Relaxed point defects in Mg2AsN3 (Cmc21)

Each is one defect in a periodic cell, named by the atoms that it adds and removes. Nearby atoms may have rearranged, and its site needn't be the most stable one. Unless it was free, the lattice is the bulk crystal's, which may come from another functional.

One interstitial Mg atom (As12Mg25N36), loosely relaxed in r2SCAN:
73
Lattice="-9.9299 0 0 -4.9649 8.6171 0 0 0 -10.073" pbc="T T T"
Mg -8.218 6.684 -10.055
As -9.842 4.85 -9.768
Mg -11.291 2.798 -9.551
N -4.965 6.5 -8.25
N -4.93 0.77 -8.234
N -1.457 1.16 -8.158
N -9.992 3.69 -8.126
N -3.458 3.938 -8.074
N -8.407 1.082 -7.989
N -6.458 3.948 -7.99
N -11.425 6.875 -7.984
N -8.377 6.87 -7.92
Mg -6.585 1.919 -7.58
As -4.952 4.771 -7.583
Mg -13.237 7.694 -7.573
As -9.913 7.669 -7.552
Mg -6.572 7.746 -7.563
As -9.872 1.925 -7.537
Mg -3.315 1.918 -7.538
Mg -8.27 4.819 -7.479
Mg -11.624 4.886 -7.441
N -9.948 2.06 -5.699
N -4.925 4.958 -5.737
N -9.931 7.848 -5.704
N -6.435 1.779 -5.509
N -3.455 1.778 -5.479
N -13.378 7.519 -5.503
N -6.42 7.527 -5.493
N -8.451 4.626 -5.44
N -11.432 4.663 -5.407
Mg -6.605 3.783 -5.088
Mg -8.28 6.669 -5.104
As -4.928 6.684 -5.068
Mg -8.264 0.922 -5.043
Mg -1.646 0.91 -4.984
As -4.958 0.951 -5.044
As -9.946 3.784 -5.006
Mg -3.311 3.784 -4.986
Mg -11.566 6.684 -4.985
N -4.965 0.76 -3.198
N -9.966 3.557 -3.189
N -4.928 6.468 -3.231
N -8.429 1.047 -2.995
N -6.448 3.92 -3.038
N -8.469 6.788 -3.04
N -1.519 0.98 -2.945
N -3.484 3.917 -2.912
N -11.413 6.809 -2.901
Mg -6.619 7.559 -2.652
Mg -8.3 4.744 -2.617
As -4.991 4.756 -2.562
As -9.937 1.826 -2.453
Mg -6.631 1.921 -2.534
Mg -3.299 1.906 -2.542
Mg -11.555 4.755 -2.518
Mg -13.244 7.675 -2.516
As -9.909 7.65 -2.535
N -10 1.856 -0.701
N -5.044 4.964 -0.719
N -9.856 7.882 -0.683
N -8.352 4.636 -0.6
N -6.46 7.354 -0.571
N -11.51 4.582 -0.459
Mg -1.65 0.632 -0.371
N -6.404 1.795 -0.445
N -3.376 1.817 -0.415
N -13.417 7.521 -0.44
Mg -3.49 3.893 -0.152
Mg -8.312 0.964 -0.03
As -4.91 0.976 -0.005
Mg -6.656 3.793 -0.007
Mg -11.603 6.722 -0.016
As -4.96 6.66 -0.035

One interstitial Mg atom (As12Mg25N36, charge -2), loosely relaxed in r2SCAN:
73
Lattice="-9.9299 0 0 -4.9649 8.6171 0 0 0 -10.073" pbc="T T T"
Mg -9.937 5.514 -9.016
N -4.965 0.834 -8.383
N -11.382 6.762 -8.257
N -8.48 6.752 -8.256
N -4.968 6.516 -8.247
N -8.458 1.164 -8.003
N -1.478 1.164 -8.002
N -6.449 3.966 -8.009
N -3.483 3.965 -8.01
Mg -13.186 7.692 -7.714
Mg -6.674 7.69 -7.709
Mg -6.57 1.935 -7.627
Mg -3.359 1.936 -7.618
As -9.933 2.101 -7.56
As -4.965 4.787 -7.576
As -9.928 7.755 -7.566
N -9.936 3.947 -7.441
Mg -11.777 4.916 -7.286
Mg -8.087 4.91 -7.292
N -9.928 2.042 -5.69
N -4.962 4.943 -5.723
N -6.41 1.746 -5.551
N -13.387 7.468 -5.609
N -6.468 7.47 -5.602
N -3.513 1.749 -5.539
N -11.506 4.725 -5.259
N -8.35 4.716 -5.265
Mg -8.251 0.896 -5.217
Mg -1.677 0.895 -5.213
As -9.93 3.848 -5.239
As -4.962 6.683 -5.118
Mg -6.586 3.737 -4.998
Mg -3.342 3.741 -4.992
As -4.963 0.937 -4.91
Mg -11.642 6.691 -4.825
Mg -8.217 6.683 -4.828
N -9.925 7.75 -4.738
N -9.932 3.559 -3.316
N -8.399 1.017 -3.174
N -1.529 1.017 -3.172
N -4.963 6.512 -3.249
N -4.968 0.999 -3.05
N -6.445 3.955 -2.949
N -3.479 3.956 -2.941
As -9.93 1.824 -2.798
N -11.499 6.808 -2.711
N -8.364 6.797 -2.717
As -9.928 7.743 -2.734
Mg -11.516 4.738 -2.615
Mg -8.337 4.731 -2.615
Mg -6.68 1.958 -2.501
Mg -3.248 1.957 -2.506
As -4.963 4.785 -2.529
Mg -13.301 7.717 -2.538
Mg -6.558 7.712 -2.544
N -9.928 1.859 -1.004
N -9.922 7.936 -0.784
N -4.962 5.009 -0.679
N -6.492 1.85 -0.46
N -3.433 1.85 -0.467
N -11.32 4.62 -0.477
N -8.528 4.61 -0.482
Mg -8.231 6.747 -0.459
Mg -11.626 6.757 -0.461
N -13.45 7.599 -0.454
N -6.408 7.597 -0.461
As -4.961 0.998 -0.109
As -9.926 3.431 -0.102
Mg -8.296 0.976 -0.007
Mg -1.635 0.973 -0.008
Mg -6.672 3.849 -0.017
Mg -3.253 3.851 -0.02
As -4.965 6.725 -0.014

One interstitial Mg atom (As12Mg25N36, charge -1, atomic moments summing to 0.7 μB), loosely relaxed in r2SCAN:
73
Lattice="-9.9299 0 0 -4.9649 8.6171 0 0 0 -10.073" pbc="T T T"
Mg -8.281 0.967 -10.055
Mg -1.651 0.963 -10.057
Mg -9.936 5.64 -9.085
N -4.965 0.831 -8.38
N -4.966 6.515 -8.251
N -11.386 6.764 -8.236
N -8.474 6.754 -8.237
N -8.46 1.15 -7.98
N -1.476 1.151 -7.981
N -6.448 3.961 -8.001
N -3.483 3.959 -8.002
N -9.934 3.854 -7.856
Mg -13.186 7.672 -7.685
Mg -6.672 7.67 -7.682
Mg -6.564 1.929 -7.616
Mg -3.366 1.929 -7.608
As -4.964 4.789 -7.574
As -9.927 7.764 -7.55
As -9.933 2.053 -7.53
Mg -11.72 4.859 -7.354
Mg -8.143 4.855 -7.358
N -9.93 2.102 -5.681
N -4.962 4.949 -5.724
N -13.387 7.477 -5.583
N -6.468 7.479 -5.577
N -6.414 1.741 -5.54
N -3.512 1.742 -5.529
N -11.456 4.682 -5.325
N -8.4 4.676 -5.331
Mg -8.249 0.901 -5.201
Mg -1.682 0.9 -5.195
As -4.962 6.682 -5.107
Mg -6.587 3.737 -5.024
Mg -3.342 3.74 -5.019
As -9.93 3.825 -5.04
As -4.964 0.931 -4.906
Mg -11.633 6.672 -4.854
Mg -8.225 6.666 -4.857
N -9.925 7.741 -4.734
N -9.931 3.571 -3.214
N -4.963 6.511 -3.247
N -8.409 1.039 -3.148
N -1.522 1.038 -3.144
N -4.968 0.981 -3.045
N -6.447 3.96 -2.969
N -3.477 3.96 -2.963
As -9.931 1.805 -2.722
N -11.503 6.797 -2.723
N -8.36 6.787 -2.727
As -9.929 7.729 -2.744
Mg -8.3 4.748 -2.572
Mg -11.554 4.755 -2.573
Mg -13.303 7.716 -2.557
Mg -6.556 7.711 -2.562
Mg -6.665 1.963 -2.499
Mg -3.265 1.962 -2.503
As -4.963 4.788 -2.538
N -9.93 1.887 -0.912
N -9.923 7.92 -0.777
N -4.961 5.01 -0.687
N -6.492 1.848 -0.456
N -3.435 1.848 -0.462
N -11.332 4.648 -0.472
N -8.515 4.639 -0.475
Mg -11.654 6.795 -0.477
Mg -8.202 6.787 -0.474
N -13.461 7.613 -0.471
N -6.395 7.611 -0.475
As -4.962 0.991 -0.103
As -9.925 3.537 -0.137
Mg -6.652 3.846 -0.003
Mg -3.272 3.846 -0.006
As -4.964 6.729 -0.018

One interstitial Mg atom (As12Mg25N36, charge +1, atomic moments summing to 0.7 μB), loosely relaxed in r2SCAN:
73
Lattice="-9.9299 0 0 -4.9649 8.6171 0 0 0 -10.073" pbc="T T T"
Mg -1.888 3.056 -9.035
N -4.943 0.759 -8.234
N -4.934 6.47 -8.249
N -1.547 1.179 -8.103
N -8.486 1.093 -7.989
N -6.465 3.948 -7.995
N -3.425 3.894 -7.974
N -11.418 6.839 -8.037
N -8.448 6.787 -7.996
N -10.14 3.662 -7.881
Mg -6.611 7.699 -7.661
Mg -6.625 1.911 -7.618
As -4.94 4.749 -7.589
As -9.932 7.649 -7.579
Mg -13.233 7.69 -7.591
As -9.95 1.923 -7.462
Mg -8.35 4.765 -7.52
Mg -3.417 1.849 -7.358
Mg -11.643 4.97 -7.276
N -4.921 4.96 -5.741
N -9.924 7.844 -5.724
N -9.952 2.018 -5.615
N -6.415 7.538 -5.577
N -6.435 1.765 -5.545
N -13.36 7.506 -5.514
N -8.448 4.644 -5.433
N -3.459 1.772 -5.326
N -11.44 4.69 -5.258
Mg -6.6 3.777 -5.154
Mg -8.247 0.903 -5.052
Mg -8.259 6.695 -5.136
As -4.939 6.7 -5.109
As -4.989 0.931 -5.015
As -9.933 3.778 -5.023
Mg -1.639 0.868 -4.95
Mg -3.332 3.8 -4.945
Mg -11.551 6.725 -4.937
N -4.954 6.509 -3.256
N -5.011 0.756 -3.177
N -9.894 3.565 -3.202
N -6.431 3.912 -3.1
N -8.428 6.873 -3.064
N -8.389 1.025 -2.988
N -1.462 1.006 -2.887
N -11.392 6.817 -2.878
N -3.486 3.945 -2.837
Mg -8.242 4.825 -2.776
Mg -3.304 1.862 -2.623
Mg -11.495 4.782 -2.638
As -5.031 4.808 -2.602
As -9.873 1.857 -2.543
Mg -6.618 1.94 -2.51
Mg -6.602 7.61 -2.532
Mg -13.228 7.656 -2.509
As -9.896 7.662 -2.513
N -5.063 5.015 -0.751
N -9.857 2.079 -0.726
Mg -3.419 3.9 -0.671
N -8.295 4.775 -0.735
N -9.854 7.878 -0.666
N -3.385 1.848 -0.452
N -11.383 4.547 -0.49
N -6.399 1.816 -0.421
N -13.384 7.507 -0.44
N -6.436 7.496 -0.442
Mg -1.576 0.831 -0.244
As -9.691 3.885 -0.13
Mg -11.544 6.619 -0.051
Mg -8.251 0.924 -0.004
As -4.896 0.989 -0.002
Mg -6.616 3.836 -0.014
Mg -8.246 6.676 -0.013
As -4.947 6.685 -0.014

One interstitial Mg atom (As24Mg49N72, charge +2), relaxed in r2SCAN:
145
Lattice="-9.9299 5.7448 -5.0365 9.9299 5.7448 -5.0365 0 -11.4895 -5.0365" pbc="T T T"
N -0.126 3.646 -13.332
N -1.554 1.179 -13.175
N -3.469 -1.777 -13.061
N 3.401 -1.784 -13.148
N 1.464 1.094 -13.055
Mg -1.665 -0.9 -12.639
Mg 1.612 -0.935 -12.616
As -0.01 1.915 -12.598
Mg 6.448 -1.809 -10.864
N -4.953 -0.753 -10.763
N 4.787 -0.7 -10.846
N -0.046 2.101 -10.754
N 0.022 7.807 -10.758
N 0.019 -3.601 -10.747
N -6.477 -3.927 -10.59
N 3.539 -3.912 -10.571
N -1.484 -1.04 -10.556
N -3.491 -3.919 -10.519
N 6.54 -3.861 -10.548
N 1.483 -1.053 -10.533
N 3.456 1.844 -10.485
N 1.474 4.641 -10.529
Mg 8.318 -4.993 -10.38
N -3.466 1.778 -10.373
N -1.487 4.692 -10.425
Mg -8.264 -4.817 -10.109
Mg -1.645 -4.77 -10.135
Mg 1.685 -4.77 -10.12
As -4.993 -4.742 -10.128
As 5.019 -4.733 -10.095
Mg -6.591 -1.931 -10.121
Mg -3.304 -1.908 -10.08
As -0.004 -1.882 -10.086
Mg 3.283 -1.928 -10.069
Mg 1.645 0.948 -10.061
As 4.937 0.975 -10.102
Mg 1.648 6.655 -10.067
As 0.001 9.533 -10.116
As -4.981 0.941 -10.024
Mg -1.645 0.922 -9.972
Mg -3.308 3.81 -10.012
As -0.005 3.826 -10.043
Mg 3.299 3.829 -10.022
Mg -1.639 6.706 -9.997
Mg 7.841 -2.791 -9.134
N -5.027 -4.924 -8.281
N 5.002 0.724 -8.256
N -0.023 9.391 -8.259
N 4.974 -4.96 -8.247
N -0.005 -2.087 -8.236
N -4.992 0.751 -8.188
N 0.003 3.621 -8.2
N -4.948 6.499 -8.243
N 4.939 6.496 -8.24
N 3.498 -7.528 -8.048
N -1.483 -4.65 -8.038
N 1.502 -4.637 -8.041
N -6.479 -1.791 -8.04
N -3.487 -1.784 -7.994
N 3.517 -1.811 -8.014
N -8.444 1.043 -8.032
N 1.493 1.07 -7.983
N 8.443 1.093 -8.044
N -6.446 3.941 -7.984
N 6.419 3.923 -8.046
N 1.477 6.823 -7.988
N -3.548 -7.494 -7.936
N 6.528 -1.867 -7.92
N -1.485 1.061 -7.916
N -3.471 3.94 -7.934
N 3.461 3.952 -7.937
N -1.493 6.827 -7.932
Mg -1.614 -6.657 -7.736
Mg 1.683 -6.657 -7.668
As -5.108 -6.629 -7.668
As 4.972 -6.698 -7.586
Mg -3.323 -3.811 -7.617
As 0.006 -3.821 -7.595
Mg 3.316 -3.808 -7.559
As -4.991 -0.975 -7.554
As 5.011 -0.994 -7.577
Mg -8.297 -0.944 -7.563
Mg 1.671 -0.948 -7.564
Mg -6.637 1.921 -7.562
Mg 3.334 1.915 -7.569
Mg 6.618 1.931 -7.568
As -4.964 4.79 -7.55
As 4.967 4.786 -7.564
Mg -3.322 7.701 -7.558
As 0 7.679 -7.55
Mg 3.307 7.696 -7.61
Mg -6.644 -3.77 -7.534
Mg -1.654 -0.958 -7.513
Mg -3.325 1.923 -7.535
As 0.012 1.901 -7.525
Mg -1.649 4.804 -7.531
Mg 1.642 4.815 -7.53
Mg 8.27 -0.805 -7.393
Mg 6.492 -3.906 -7.326
N 0.01 -9.385 -5.734
N -0.003 -3.663 -5.741
N -4.985 -0.782 -5.707
N 4.994 -0.788 -5.723
N 0.016 2.112 -5.685
N -4.981 5.009 -5.707
N 5.036 5.032 -5.719
N 1.522 -6.785 -5.562
N 8.422 4.535 -5.578
N -1.525 -6.933 -5.535
N -3.487 -3.999 -5.544
N 3.497 -3.946 -5.482
N 1.5 -1.101 -5.49
N -6.467 1.776 -5.488
N 3.503 1.784 -5.488
N 6.475 1.765 -5.494
N -8.48 4.675 -5.529
N 1.5 4.688 -5.455
N -1.486 -1.106 -5.434
N -3.475 1.793 -5.405
N -1.493 4.669 -5.413
As 0.078 -7.638 -5.151
Mg -1.665 -4.846 -5.075
Mg 1.664 -4.781 -5.068
Mg -3.334 -1.976 -5.083
As 0.018 -1.948 -5.053
Mg -1.631 0.918 -5.058
Mg 1.673 0.923 -5.074
As 4.985 0.937 -5.056
Mg -6.654 3.807 -5.141
Mg -3.345 3.83 -5.069
Mg 3.351 3.82 -5.101
Mg 6.605 3.771 -5.058
Mg 3.334 -1.935 -5.036
As -4.984 0.942 -5.047
As 0.019 3.835 -5.038
N 0.041 -2.144 -3.211
N 0.017 3.619 -3.196
N 1.503 1.07 -3.001
N -1.474 1.03 -2.917
Mg -3.319 1.889 -2.692
Mg -1.649 -1.033 -2.643
Mg 1.65 -0.939 -2.564
As 0.026 1.895 -2.56
Mg 3.322 1.943 -2.592
As 0.014 -3.854 -2.54
